Relaxed point defects in CsGaSi2Sb4Se12 (Cc)

Each is one defect in a periodic cell, named by the atoms that it adds and removes. Nearby atoms may have rearranged, and its site needn't be the most stable one. Unless it was free, the lattice is the bulk crystal's, which may come from another functional.

One Se vacancy (Cs4Ga4Sb16Se47Si8, charge +2), relaxed in r2SCAN+rVV10:
79
Lattice="-14.7796 0 -0.0047 0 14.8135 0 -7.3746 7.4068 -10.7087" pbc="T T T"
Ga -20.232 12.816 -10.69
Cs -14.678 11.107 -10.604
Si -16.719 16.739 -10.458
Se -10.752 20.188 -9.863
Se -11.118 9.351 -9.693
Se -18.059 12.795 -9.641
Se -11.369 13.094 -9.461
Se -18.77 16.752 -9.468
Se -18.022 9.217 -9.369
Se -7.37 9.323 -9.35
Se -10.971 16.783 -9.362
Se -18.656 20.495 -9.425
Se -14.432 19.981 -9.219
Se -7.2 12.565 -9.042
Se -15.009 16.876 -8.949
Sb -7.241 6.898 -8.389
Sb -7.39 15.048 -8.376
Sb -14.683 7.61 -8.212
Sb -14.873 14.368 -8.226
Sb -12.019 18.828 -8.112
Si -18.424 7.446 -8.003
Si -11.179 14.899 -8.039
Sb -10.515 11.162 -7.915
Sb -18.686 11.171 -7.773
Sb -18.412 18.606 -7.638
Se -6.13 18.597 -7.056
Se -9.54 6.948 -7.044
Se -12.881 10.882 -6.935
Se -16.256 11.201 -6.799
Se -5.495 7.751 -6.658
Se -9.365 14.641 -6.697
Se -16.652 7.079 -6.587
Se -12.951 15.055 -6.609
Se -13.023 6.849 -6.415
Se -5.779 14.713 -6.402
Se -16.596 14.944 -6.386
Ga -12.669 9.023 -5.461
Cs -7.211 11.371 -5.455
Ga -5.81 16.891 -5.387
Si -16.576 12.917 -5.34
Cs -14.973 3.646 -5.18
Si -9.571 6.682 -4.792
Se -10.306 9.05 -4.523
Se -3.616 16.879 -4.365
Se -3.831 12.874 -4.316
Se -11.279 5.322 -4.147
Se -4.014 9.121 -4.096
Se -10.741 12.703 -4.074
Se -3.51 5.605 -3.981
Se -11.361 16.331 -4.042
Se -7.581 6.12 -3.929
Se -14.855 12.681 -3.869
Se -14.381 9.412 -3.83
Se -7.511 17.282 -3.733
Sb -7.42 14.802 -3.047
Sb -14.697 15.111 -2.972
Sb -14.687 7.027 -2.879
Si -11.078 14.515 -2.665
Si -3.683 7.413 -2.612
Sb -7.271 8.333 -2.568
Sb -11.271 10.687 -2.465
Sb -3.359 11.084 -2.499
Sb -10.649 3.432 -2.361
Sb -4.071 3.623 -2.381
Se -5.833 11.34 -1.83
Se -1.573 3.544 -1.573
Se -13.061 3.564 -1.545
Se -1.868 7.738 -1.274
Se -12.895 14.2 -1.317
Se -9.333 14.91 -1.257
Se -9.07 11.098 -1.187
Se -1.789 14.617 -1.226
Se -5.726 15.33 -1.167
Se -5.434 7.213 -1.14
Se -9.129 7.416 -0.965
Se -12.996 7.563 -1.037
Ga -5.457 13.142 -0.309
Cs -14.768 10.923 -0.157
Si -1.756 1.801 -0.107

One Se vacancy (Cs4Ga4Sb16Se47Si8, charge -2), relaxed in r2SCAN+rVV10:
79
Lattice="-14.7796 0 -0.0047 0 14.8135 0 -7.3746 7.4068 -10.7087" pbc="T T T"
Si -16.58 16.681 -10.657
Cs -14.832 11.034 -10.574
Se -11.245 9.401 -9.651
Se -18.132 12.829 -9.598
Se -18.628 16.757 -9.598
Se -10.781 20.335 -9.633
Se -11.35 13.145 -9.476
Se -18.133 9.258 -9.37
Se -18.68 20.489 -9.448
Se -7.526 9.356 -9.251
Se -10.578 16.793 -9.208
Se -14.868 16.932 -9.154
Se -14.762 20.183 -9.242
Se -7.218 12.594 -9.096
Sb -7.388 6.879 -8.366
Sb -14.707 7.716 -8.252
Sb -14.804 14.472 -8.292
Sb -7.38 15.041 -8.306
Si -18.454 7.447 -8.016
Si -11.048 14.914 -8.032
Sb -10.65 11.207 -7.85
Sb -18.814 11.205 -7.758
Sb -18.354 18.562 -7.707
Sb -11.469 18.83 -7.67
Se -6.086 18.512 -7.085
Se -13.054 11.036 -6.969
Se -16.372 11.315 -6.774
Se -5.517 7.697 -6.689
Se -12.886 15.152 -6.668
Se -9.162 6.975 -6.552
Se -16.685 7.174 -6.607
Se -9.307 14.462 -6.627
Se -16.57 15.085 -6.453
Se -13.029 7.046 -6.417
Se -5.672 14.615 -6.435
Si -9.362 4.592 -6.054
Ga -12.768 9.214 -5.423
Si -16.632 13.077 -5.352
Ga -5.826 16.79 -5.393
Cs -14.856 3.854 -5.314
Cs -7.323 11.085 -5.314
Se -11.062 5.177 -4.434
Se -10.606 9.255 -4.365
Se -3.853 13.01 -4.255
Se -3.695 17.06 -4.304
Se -3.814 9.301 -4.106
Se -10.844 12.866 -4.05
Se -11.481 16.403 -4.059
Se -3.35 5.775 -3.93
Se -14.892 12.879 -3.894
Se -7.672 16.841 -3.885
Se -14.543 9.569 -3.821
Se -7.169 5.057 -3.302
Sb -14.676 7.162 -2.921
Sb -7.27 7.52 -2.916
Sb -7.427 14.477 -2.915
Sb -14.795 15.312 -2.928
Si -11.162 14.642 -2.652
Si -3.596 7.601 -2.588
Sb -10.674 3.537 -2.488
Sb -11.381 10.834 -2.493
Sb -4.29 3.891 -2.404
Sb -3.322 11.226 -2.408
Se -13.122 3.747 -1.668
Se -5.764 11.31 -1.67
Se -1.681 3.613 -1.515
Se -8.995 10.985 -1.433
Se -12.984 14.395 -1.284
Se -1.784 7.823 -1.225
Se -1.851 14.695 -1.188
Se -9.408 14.93 -1.242
Se -5.316 7.555 -1.134
Se -12.952 7.652 -1.082
Se -5.738 15.226 -1.124
Se -9.06 7.24 -0.976
Si -1.876 1.89 -0.069
Cs -14.728 10.956 -0.1
Ga -12.886 5.482 -0.033
Ga -5.531 13.072 -0.027

One Se vacancy (Cs4Ga4Sb16Se47Si8, charge +3, atomic moments summing to 0.6 μB), loosely relaxed in r2SCAN+rVV10:
79
Lattice="-14.7796 0 -0.0047 0 14.8135 0 -7.3746 7.4068 -10.7087" pbc="T T T"
Ga -20.255 12.796 -10.688
Cs -14.681 11.1 -10.541
Si -16.744 16.719 -10.487
Se -10.682 20.187 -9.863
Se -11.07 9.311 -9.604
Se -18.081 12.8 -9.639
Se -11.355 13.1 -9.47
Se -18.798 16.738 -9.504
Se -18.017 9.212 -9.357
Se -7.336 9.306 -9.354
Se -11.038 16.773 -9.427
Se -18.677 20.495 -9.442
Se -14.356 19.935 -9.209
Se -7.218 12.549 -9.027
Se -15.02 16.854 -9.002
Sb -7.222 6.884 -8.393
Sb -7.399 15.044 -8.371
Sb -14.662 7.569 -8.206
Sb -14.877 14.362 -8.237
Si -11.195 14.911 -8.058
Sb -11.95 18.824 -8.102
Si -18.406 7.431 -8.004
Sb -10.517 11.199 -7.877
Sb -18.687 11.172 -7.767
Sb -18.42 18.583 -7.673
Se -6.136 18.583 -7.088
Se -9.561 6.737 -7.047
Se -12.897 10.895 -6.936
Se -16.264 11.199 -6.788
Se -5.485 7.734 -6.658
Se -9.386 14.685 -6.697
Se -16.637 7.03 -6.587
Se -12.96 15.094 -6.629
Se -12.989 6.848 -6.396
Se -5.788 14.722 -6.389
Se -16.602 14.947 -6.405
Ga -12.689 9.038 -5.464
Cs -7.198 11.401 -5.407
Ga -5.815 16.911 -5.388
Si -16.573 12.928 -5.344
Cs -14.972 3.643 -5.205
Si -9.632 6.713 -4.775
Se -10.312 9.055 -4.555
Se -3.622 16.874 -4.361
Se -3.818 12.886 -4.298
Se -4.057 9.122 -4.094
Se -10.701 12.73 -4.1
Se -11.314 5.366 -4.036
Se -3.544 5.591 -3.986
Se -7.569 6.224 -4.031
Se -11.328 16.359 -4.045
Se -14.845 12.691 -3.88
Se -14.408 9.397 -3.841
Se -7.497 17.326 -3.711
Sb -7.394 14.856 -3.002
Sb -14.687 15.12 -2.99
Sb -14.706 7.013 -2.883
Si -11.056 14.532 -2.683
Si -3.705 7.405 -2.624
Sb -7.28 8.384 -2.547
Sb -11.254 10.723 -2.493
Sb -3.332 11.074 -2.509
Sb -4.097 3.616 -2.377
Sb -10.652 3.43 -2.316
Se -5.789 11.349 -1.791
Se -13.082 3.54 -1.539
Se -1.6 3.559 -1.536
Se -1.892 7.724 -1.286
Se -12.877 14.199 -1.346
Se -5.465 7.187 -1.156
Se -9.066 11.101 -1.192
Se -1.786 14.634 -1.246
Se -9.33 14.909 -1.237
Se -5.689 15.364 -1.118
Se -9.162 7.405 -1.015
Se -13.039 7.552 -1.019
Ga -5.4 13.162 -0.296
Cs -14.761 10.895 -0.186
Si -1.753 1.796 -0.095

One Se vacancy (Cs4Ga4Sb16Se47Si8, charge +1, atomic moments summing to 0.5 μB), loosely relaxed in r2SCAN+rVV10:
79
Lattice="-14.7796 0 -0.0047 0 14.8135 0 -7.3746 7.4068 -10.7087" pbc="T T T"
Cs -14.696 11.078 -10.596
Si -16.685 16.775 -10.481
Se -10.85 20.091 -9.768
Se -11.129 9.275 -9.637
Se -18.049 12.82 -9.645
Se -11.25 12.969 -9.479
Se -18.734 16.786 -9.485
Se -18.166 9.245 -9.363
Se -10.716 16.562 -9.424
Se -18.832 20.562 -9.411
Se -7.364 9.339 -9.344
Se -14.896 20.178 -9.272
Se -7.156 12.577 -9.054
Se -14.916 16.938 -9.043
Sb -7.273 6.913 -8.376
Sb -14.836 7.716 -8.279
Sb -14.797 14.431 -8.309
Sb -7.329 15.041 -8.319
Si -11.035 14.759 -8.071
Si -18.522 7.488 -7.961
Sb -10.484 11.075 -7.861
Sb -11.472 18.493 -7.864
Sb -18.716 11.229 -7.763
Sb -18.397 18.655 -7.67
Se -9.607 7.051 -7.066
Se -6.08 18.564 -6.99
Se -12.853 10.959 -6.88
Se -16.273 11.205 -6.811
Se -12.85 15.044 -6.694
Se -13.06 6.901 -6.58
Se -16.755 7.16 -6.572
Se -5.584 7.761 -6.597
Se -9.281 14.508 -6.644
Se -16.539 14.954 -6.456
Se -5.678 14.665 -6.39
Ga -12.754 9.002 -5.526
Cs -7.208 11.37 -5.404
Si -16.564 12.934 -5.364
Ga -5.709 16.828 -5.354
Cs -14.866 18.515 -5.449
Si -9.63 6.723 -4.806
Se -10.347 9.086 -4.522
Se -3.501 16.897 -4.368
Se -3.803 12.906 -4.281
Se -11.37 5.379 -4.193
Se -10.759 12.741 -4.1
Se -11.368 16.399 -4.118
Se -3.533 5.595 -3.98
Se -4.017 9.158 -4.032
Se -7.668 6.084 -3.922
Se -14.419 9.397 -3.855
Se -14.838 12.727 -3.894
Se -7.415 17.191 -3.7
Sb -14.761 15.161 -2.989
Sb -14.655 7.001 -2.935
Sb -7.378 14.729 -2.936
Si -11.088 14.588 -2.725
Si -3.676 7.404 -2.606
Sb -7.261 8.319 -2.582
Sb -11.319 10.705 -2.501
Sb -10.661 3.503 -2.44
Sb -4.066 3.594 -2.384
Sb -3.407 11.134 -2.395
Se -5.881 11.334 -1.76
Se -13.06 3.584 -1.571
Se -1.593 3.531 -1.513
Se -12.906 14.287 -1.379
Se -1.825 7.658 -1.3
Se -9.393 14.976 -1.265
Se -9.107 11.132 -1.238
Se -1.764 14.586 -1.172
Se -5.438 7.183 -1.142
Se -12.997 7.584 -1.065
Se -9.137 7.443 -0.978
Se -5.712 15.23 -1.036
Cs -14.767 10.929 -0.171
Si -1.775 1.776 -0.067
Ga -12.84 5.429 -0.009
Ga -5.644 13.023 -0.034

One Se vacancy (Cs4Ga4Sb16Se47Si8, charge -1, atomic moments summing to 0.5 μB), loosely relaxed in r2SCAN+rVV10:
79
Lattice="-14.7796 0 -0.0047 0 14.8135 0 -7.3746 7.4068 -10.7087" pbc="T T T"
Si -16.592 16.673 -10.659
Ga -12.794 20.409 -10.649
Se -11.28 9.401 -9.642
Se -18.176 12.817 -9.647
Se -18.626 16.746 -9.593
Se -10.632 20.281 -9.569
Se -11.346 13.138 -9.478
Se -18.698 20.48 -9.469
Se -18.138 9.263 -9.397
Se -7.544 9.339 -9.257
Se -10.645 16.739 -9.278
Se -14.841 16.865 -9.197
Se -7.276 12.578 -9.085
Se -14.632 20.128 -9.13
Sb -7.421 6.888 -8.319
Sb -14.689 7.721 -8.263
Sb -14.774 14.416 -8.31
Sb -7.405 15.032 -8.311
Si -18.448 7.445 -8.05
Si -11.066 14.894 -8.022
Sb -18.826 11.2 -7.779
Sb -10.67 11.2 -7.841
Sb -18.316 18.571 -7.733
Sb -11.12 18.719 -7.574
Se -6.042 18.409 -7.1
Se -13.073 11.072 -6.976
Se -16.379 11.283 -6.804
Se -5.51 7.694 -6.711
Se -12.899 15.143 -6.668
Se -16.685 7.178 -6.632
Se -9.325 14.503 -6.599
Se -5.687 14.552 -6.46
Se -16.568 15.042 -6.513
Se -13.022 7.123 -6.409
Se -9.083 7.274 -6.397
Cs -14.707 3.85 -5.472
Si -9.062 5.065 -5.485
Ga -12.819 9.273 -5.393
Si -16.632 13.05 -5.381
Ga -5.737 16.699 -5.389
Cs -7.331 11.112 -5.33
Se -3.56 16.914 -4.355
Se -11.1 5.359 -4.262
Se -10.654 9.333 -4.32
Se -3.844 12.956 -4.262
Se -3.955 9.226 -4.134
Se -11.457 16.453 -4.059
Se -3.399 5.661 -4.025
Se -10.855 12.894 -4.024
Se -14.883 12.894 -3.924
Se -14.593 9.608 -3.784
Se -7.505 16.869 -3.791
Se -7.438 5.318 -3.651
Sb -14.807 15.326 -2.968
Sb -14.744 7.177 -2.937
Sb -7.423 7.774 -2.948
Sb -7.384 14.476 -2.875
Si -3.709 7.48 -2.677
Si -11.151 14.684 -2.647
Sb -4.157 3.714 -2.456
Sb -3.274 11.128 -2.466
Sb -10.77 3.585 -2.429
Sb -11.402 10.892 -2.427
Se -13.218 3.774 -1.675
Se -5.654 11.226 -1.565
Se -1.704 3.611 -1.487
Se -8.986 10.982 -1.422
Se -5.477 7.264 -1.266
Se -1.925 7.778 -1.288
Se -12.992 14.44 -1.303
Se -1.878 14.699 -1.237
Se -9.387 14.955 -1.233
Se -5.695 15.148 -1.067
Se -9.157 7.253 -1.047
Se -13.08 7.68 -1.047
Cs -14.733 10.946 -0.1
Si -1.913 1.844 -0.049
Cs -7.397 3.618 -0.012
Ga -12.959 5.502 -0.024

One Cs vacancy (Cs3Ga4Sb16Se48Si8, charge -1), relaxed in r2SCAN+rVV10:
79
Lattice="-14.7796 0 -0.0047 0 14.8135 0 -7.3746 7.4068 -10.7087" pbc="T T T"
Cs -14.751 11.006 -10.706
Ga -12.903 20.342 -10.7
Se -11.2 9.337 -9.608
Se -18.132 12.822 -9.637
Se -18.585 16.748 -9.612
Se -10.753 20.229 -9.629
Se -11.325 13.08 -9.481
Se -18.725 20.498 -9.469
Se -18.157 9.256 -9.369
Se -10.738 16.647 -9.358
Se -7.439 9.346 -9.267
Se -14.802 16.77 -9.28
Se -7.234 12.628 -9.068
Se -14.68 20.039 -9.101
Sb -7.404 6.885 -8.346
Sb -14.753 7.661 -8.289
Sb -14.796 14.351 -8.306
Sb -7.351 15.097 -8.302
Si -18.47 7.434 -8.028
Si -11.081 14.836 -8.029
Sb -18.822 11.217 -7.769
Sb -10.692 11.169 -7.805
Sb -18.093 18.579 -7.804
Sb -11.411 18.61 -7.769
Se -13.123 11.035 -7.025
Se -5.733 18.448 -6.999
Se -16.395 11.232 -6.767
Se -8.993 18.65 -6.756
Se -5.535 7.692 -6.689
Se -12.91 15.078 -6.664
Se -16.71 7.161 -6.607
Se -9.315 14.514 -6.628
Se -9.163 7.575 -6.519
Se -16.593 14.986 -6.526
Se -13.054 7.109 -6.447
Se -5.688 14.526 -6.411
Ga -12.91 9.261 -5.393
Si -16.639 13.005 -5.354
Ga -5.509 16.686 -5.378
Cs -14.758 3.817 -5.349
Si -9.244 5.602 -5.347
Cs -7.363 11.212 -5.34
Se -10.746 9.412 -4.318
Se -3.348 16.798 -4.287
Se -11.235 5.508 -4.214
Se -3.842 12.884 -4.214
Se -4.013 9.15 -4.109
Se -11.362 16.539 -4.132
Se -3.441 5.549 -4.047
Se -10.818 12.942 -4.027
Se -7.494 5.449 -3.883
Se -14.89 12.85 -3.901
Se -14.658 9.581 -3.777
Se -7.282 16.983 -3.759
Sb -7.432 7.883 -2.954
Sb -14.815 15.276 -2.959
Sb -14.761 7.173 -2.897
Sb -7.372 14.564 -2.906
Si -3.732 7.37 -2.7
Si -11.126 14.77 -2.696
Sb -10.705 3.632 -2.459
Sb -4.052 3.591 -2.423
Sb -11.492 10.974 -2.409
Sb -3.27 11.033 -2.415
Se -13.118 3.742 -1.627
Se -5.713 11.161 -1.622
Se -9.022 10.98 -1.461
Se -1.627 3.619 -1.424
Se -5.549 7.089 -1.335
Se -1.987 7.712 -1.283
Se -12.936 14.486 -1.339
Se -9.365 15.087 -1.275
Se -1.811 14.667 -1.151
Se -9.194 7.249 -1.143
Se -13.108 7.714 -1.009
Se -5.705 15.109 -1.03
Si -1.831 1.835 -0.014
Ga -12.916 5.537 -0.018
Si -9.219 9.242 -0.002

One Ga vacancy (Cs4Ga3Sb16Se48Si8, charge -3), loosely relaxed in r2SCAN+rVV10:
79
Lattice="-14.7796 0 -0.0047 0 14.8135 0 -7.3746 7.4068 -10.7087" pbc="T T T"
Ga -12.84 20.344 -10.673
Si -9.153 9.186 -10.457
Se -18.259 12.912 -9.775
Se -18.657 16.872 -9.695
Se -11.311 13.028 -9.468
Se -10.705 20.196 -9.536
Se -18.605 20.667 -9.519
Se -11.18 9.238 -9.359
Se -10.7 16.626 -9.386
Se -18.116 9.425 -9.339
Se -7.378 12.67 -9.329
Se -14.864 16.802 -9.286
Se -14.621 20.058 -9.077
Se -7.409 9.3 -9.017
Sb -14.81 14.355 -8.355
Sb -14.703 7.697 -8.289
Sb -7.127 6.717 -8.231
Sb -7.109 14.979 -8.195
Si -18.367 7.605 -8.074
Si -11.016 14.8 -8.055
Sb -19.138 11.548 -7.788
Sb -18.331 18.707 -7.78
Sb -10.771 11.176 -7.683
Sb -11.417 18.523 -7.732
Se -5.97 18.622 -7.216
Se -13.251 11.104 -7.004
Se -16.686 11.377 -6.759
Se -16.693 15.047 -6.697
Se -12.882 15.1 -6.735
Se -16.639 7.23 -6.615
Se -5.368 7.728 -6.621
Se -9.251 14.495 -6.649
Se -9.056 18.398 -6.617
Se -8.995 7.356 -6.466
Se -5.49 14.117 -6.476
Se -13.029 7.186 -6.394
Cs -14.82 3.887 -5.495
Ga -13.001 9.353 -5.371
Si -9.202 5.424 -5.288
Si -16.758 13.149 -5.348
Cs -7.42 11.185 -5.221
Se -10.811 9.432 -4.351
Se -11.228 5.48 -4.238
Se -17.65 16.551 -4.237
Se -11.379 16.551 -4.156
Se -3.896 12.937 -4.051
Se -10.737 13.019 -4.065
Se -3.514 5.347 -4.003
Se -4.017 9.032 -4.05
Se -14.981 13.172 -3.945
Se -6.718 17.016 -3.92
Se -14.787 9.702 -3.793
Se -7.533 5.268 -3.713
Sb -14.847 7.233 -3.034
Sb -7.444 7.77 -2.978
Sb -7.206 14.758 -2.969
Sb -15.181 15.629 -2.903
Si -3.781 7.185 -2.684
Si -11.137 14.817 -2.666
Sb -4.11 3.14 -2.526
Sb -10.775 3.611 -2.455
Sb -11.422 11.097 -2.477
Sb -3.275 10.984 -2.426
Se -13.241 3.776 -1.774
Se -5.684 11.139 -1.561
Se -8.988 11.046 -1.487
Se -12.944 14.503 -1.402
Se -9.302 15.205 -1.352
Se -5.596 6.997 -1.296
Se -2.008 7.537 -1.288
Se -1.652 3.466 -1.232
Se -9.259 7.313 -1.163
Se -13.1 7.74 -1.234
Se -1.742 14.611 -0.92
Se -5.63 15.132 -0.931
Ga -13.013 5.566 -0.193
Cs -7.43 3.535 -0.092
Si -9.267 9.311 -0.029
Cs -14.687 10.988 -0.029

One Ga vacancy (Cs4Ga3Sb16Se48Si8, charge -2, atomic moments summing to 0.6 μB), loosely relaxed in r2SCAN+rVV10:
79
Lattice="-14.7796 0 -0.0047 0 14.8135 0 -7.3746 7.4068 -10.7087" pbc="T T T"
Ga -12.866 20.373 -10.699
Cs -22.047 18.469 -10.638
Si -9.233 9.251 -10.539
Se -18.165 12.835 -9.686
Se -18.594 16.788 -9.679
Se -10.726 20.237 -9.577
Se -11.299 13.05 -9.482
Se -18.577 20.567 -9.508
Se -18.18 9.306 -9.366
Se -11.229 9.278 -9.417
Se -10.783 16.641 -9.41
Se -14.817 16.762 -9.344
Se -7.466 9.384 -9.084
Se -14.631 20.066 -9.086
Se -7.234 12.717 -9.039
Sb -14.813 14.327 -8.405
Sb -7.299 6.89 -8.258
Sb -14.734 7.702 -8.297
Si -11.104 14.83 -8.059
Sb -7.285 15.158 -8.099
Si -18.421 7.459 -8.045
Sb -18.865 11.268 -7.788
Sb -11.452 18.569 -7.774
Sb -10.723 11.198 -7.715
Sb -18.261 18.594 -7.732
Se -5.85 18.489 -7.102
Se -13.174 11.149 -6.981
Se -16.443 11.232 -6.76
Se -16.744 14.937 -6.757
Se -12.959 15.091 -6.727
Se -9.055 18.493 -6.74
Se -16.663 7.223 -6.603
Se -5.448 7.717 -6.641
Se -9.389 14.552 -6.606
Se -13.053 7.218 -6.413
Se -9.091 7.449 -6.42
Se -5.807 14.636 -6.128
Cs -14.772 3.901 -5.463
Ga -12.967 9.377 -5.362
Si -16.706 13.066 -5.414
Si -9.227 5.444 -5.318
Cs -7.355 11.227 -5.301
Se -10.793 9.46 -4.318
Se -17.583 16.598 -4.312
Se -6.826 16.631 -4.264
Se -11.239 5.502 -4.239
Se -3.895 12.831 -4.227
Se -3.402 5.398 -4.066
Se -3.974 9.031 -4.053
Se -11.471 16.593 -4.12
Se -10.807 13.044 -4.012
Se -14.953 13.135 -3.962
Se -7.503 5.205 -3.829
Se -14.733 9.681 -3.741
Sb -14.762 7.219 -2.972
Sb -7.395 7.683 -3.015
Sb -7.361 14.56 -2.934
Sb -15.063 15.575 -2.938
Si -3.711 7.192 -2.691
Sb -3.959 3.223 -2.607
Si -11.203 14.847 -2.647
Sb -3.271 10.994 -2.45
Sb -10.8 3.652 -2.426
Sb -11.427 11.081 -2.425
Se -13.235 3.82 -1.644
Se -5.672 11.136 -1.575
Se -8.971 11.006 -1.512
Se -13.011 14.528 -1.351
Se -5.545 6.935 -1.338
Se -1.962 7.545 -1.269
Se -9.373 15.262 -1.329
Se -1.695 3.636 -1.197
Se -9.211 7.254 -1.19
Se -13.077 7.746 -1.111
Se -1.795 14.694 -1.003
Se -5.697 15.132 -1.021
Cs -7.365 3.579 -0.07
Si -9.23 9.263 -0.064
Ga -12.97 5.597 -0.019

One Si vacancy (Cs4Ga4Sb16Se48Si7, charge -4), relaxed in r2SCAN+rVV10:
79
Lattice="-14.7796 0 -0.0047 0 14.8135 0 -7.3746 7.4068 -10.7087" pbc="T T T"
Cs -14.857 11.006 -10.686
Ga -20.319 12.82 -10.665
Si -16.473 16.606 -10.693
Ga -12.936 20.467 -10.708
Cs -7.442 18.42 -10.487
Se -11.244 9.422 -9.927
Se -10.776 20.298 -9.685
Se -7.469 9.386 -9.619
Se -18.155 12.796 -9.557
Se -18.455 16.69 -9.545
Se -18.798 20.435 -9.467
Se -18.312 9.215 -9.38
Se -11.408 13.015 -9.42
Se -10.717 16.647 -9.249
Se -14.708 16.81 -9.242
Se -14.723 20.151 -9.13
Se -7.269 12.518 -9.014
Sb -14.705 14.376 -8.311
Sb -7.408 14.981 -8.255
Sb -7.919 7.028 -8.231
Sb -14.823 7.735 -8.213
Si -18.686 7.405 -8.032
Si -11.074 14.759 -8.037
Sb -10.4 10.812 -7.885
Sb -18.053 18.57 -7.762
Sb -18.819 11.167 -7.722
Sb -11.088 18.774 -7.588
Se -5.747 18.4 -7.121
Se -8.698 19.126 -6.993
Se -12.809 10.894 -6.925
Se -16.321 11.222 -6.813
Se -5.745 7.674 -6.712
Se -16.868 7.159 -6.65
Se -9.441 8.213 -6.626
Se -9.339 14.369 -6.597
Se -12.882 15.072 -6.625
Se -16.533 15 -6.504
Se -5.647 14.493 -6.449
Se -13.213 7.041 -6.341
Si -16.572 12.996 -5.401
Ga -5.674 16.677 -5.43
Ga -12.786 9.166 -5.277
Cs -14.547 3.819 -5.221
Cs -7.369 10.985 -5.179
Se -11.265 5.491 -4.312
Se -3.789 12.948 -4.289
Se -3.61 16.971 -4.267
Se -3.832 9.293 -4.1
Se -11.436 16.466 -4.092
Se -3.404 5.78 -4.032
Se -10.749 9.171 -3.984
Se -14.824 12.813 -3.959
Se -10.876 12.839 -3.987
Se -7.615 16.781 -4.024
Se -14.574 9.561 -3.682
Se -7.238 4.98 -3.399
Sb -7.308 7.432 -3.025
Sb -7.45 14.458 -2.985
Sb -14.756 15.268 -3.05
Sb -14.647 7.128 -2.828
Si -11.157 14.708 -2.686
Sb -10.755 3.817 -2.601
Si -3.629 7.552 -2.625
Sb -4.286 3.883 -2.468
Sb -3.281 11.186 -2.401
Sb -11.457 10.923 -2.282
Se -1.684 3.691 -1.722
Se -5.72 11.277 -1.642
Se -13.13 3.648 -1.532
Se -8.969 10.965 -1.411
Se -1.907 14.731 -1.417
Se -12.982 14.448 -1.326
Se -9.384 14.973 -1.282
Se -5.382 7.435 -1.223
Se -1.851 7.772 -1.218
Se -5.763 15.168 -1.17
Se -9.051 7.178 -1.029
Se -13.053 7.641 -0.88
Si -1.846 1.938 -0.3

One Si vacancy (Cs4Ga4Sb16Se48Si7, charge -3, atomic moments summing to 0.6 μB), loosely relaxed in r2SCAN+rVV10:
79
Lattice="-14.7796 0 -0.0047 0 14.8135 0 -7.3746 7.4068 -10.7087" pbc="T T T"
Ga -12.868 20.478 -10.693
Cs -14.776 11.005 -10.6
Si -16.521 16.615 -10.644
Cs -7.403 18.437 -10.639
Se -11.19 9.43 -9.899
Se -7.379 9.305 -9.734
Se -18.156 12.763 -9.624
Se -10.705 20.299 -9.64
Se -18.542 16.671 -9.548
Se -18.832 20.441 -9.452
Se -18.223 9.203 -9.398
Se -11.398 13.056 -9.443
Se -10.62 16.682 -9.243
Se -14.773 16.846 -9.177
Se -14.672 20.154 -9.134
Se -7.231 12.466 -9.048
Sb -14.703 14.398 -8.295
Sb -7.398 14.935 -8.31
Sb -7.842 7.147 -8.207
Sb -14.746 7.714 -8.165
Si -18.62 7.41 -8.034
Si -11.05 14.782 -8.037
Sb -10.378 10.906 -7.898
Sb -18.81 11.154 -7.761
Sb -18.283 18.546 -7.722
Sb -11.282 18.73 -7.655
Se -6.011 18.401 -7.139
Se -12.78 10.898 -6.922
Se -16.314 11.241 -6.853
Se -5.672 7.761 -6.715
Se -16.815 7.123 -6.638
Se -9.326 8.346 -6.587
Se -9.313 14.366 -6.615
Se -12.856 15.124 -6.638
Se -5.657 14.519 -6.469
Se -16.541 15.013 -6.512
Se -9.105 19.209 -6.474
Se -13.122 7.016 -6.301
Si -16.582 13 -5.429
Ga -5.806 16.691 -5.435
Cs -14.691 3.81 -5.332
Ga -12.743 9.166 -5.27
Cs -7.299 11.041 -5.147
Se -10.945 5.288 -4.373
Se -3.807 12.944 -4.332
Se -3.706 17.025 -4.335
Se -3.851 9.306 -4.112
Se -11.406 16.399 -4.072
Se -3.433 5.801 -4.022
Se -10.736 9.126 -3.952
Se -14.827 12.814 -3.995
Se -10.857 12.787 -3.998
Se -7.663 16.752 -3.934
Se -14.583 9.577 -3.738
Se -7.221 4.978 -3.339
Sb -14.745 15.259 -3.073
Sb -7.327 7.445 -2.984
Sb -14.716 7.156 -2.868
Sb -7.422 14.428 -2.928
Si -11.145 14.627 -2.671
Si -3.663 7.579 -2.625
Sb -10.665 3.618 -2.515
Sb -4.319 3.9 -2.474
Sb -3.269 11.205 -2.438
Sb -11.447 10.894 -2.272
Se -13.135 3.747 -1.719
Se -1.679 3.684 -1.746
Se -5.684 11.283 -1.608
Se -1.951 14.739 -1.494
Se -8.983 10.963 -1.361
Se -12.993 14.395 -1.34
Se -5.399 7.469 -1.201
Se -1.876 7.807 -1.23
Se -9.388 14.89 -1.245
Se -5.741 15.185 -1.13
Se -9.05 7.176 -0.973
Se -13.071 7.639 -0.951
Si -1.839 1.92 -0.345
Ga -12.938 5.417 -0.019
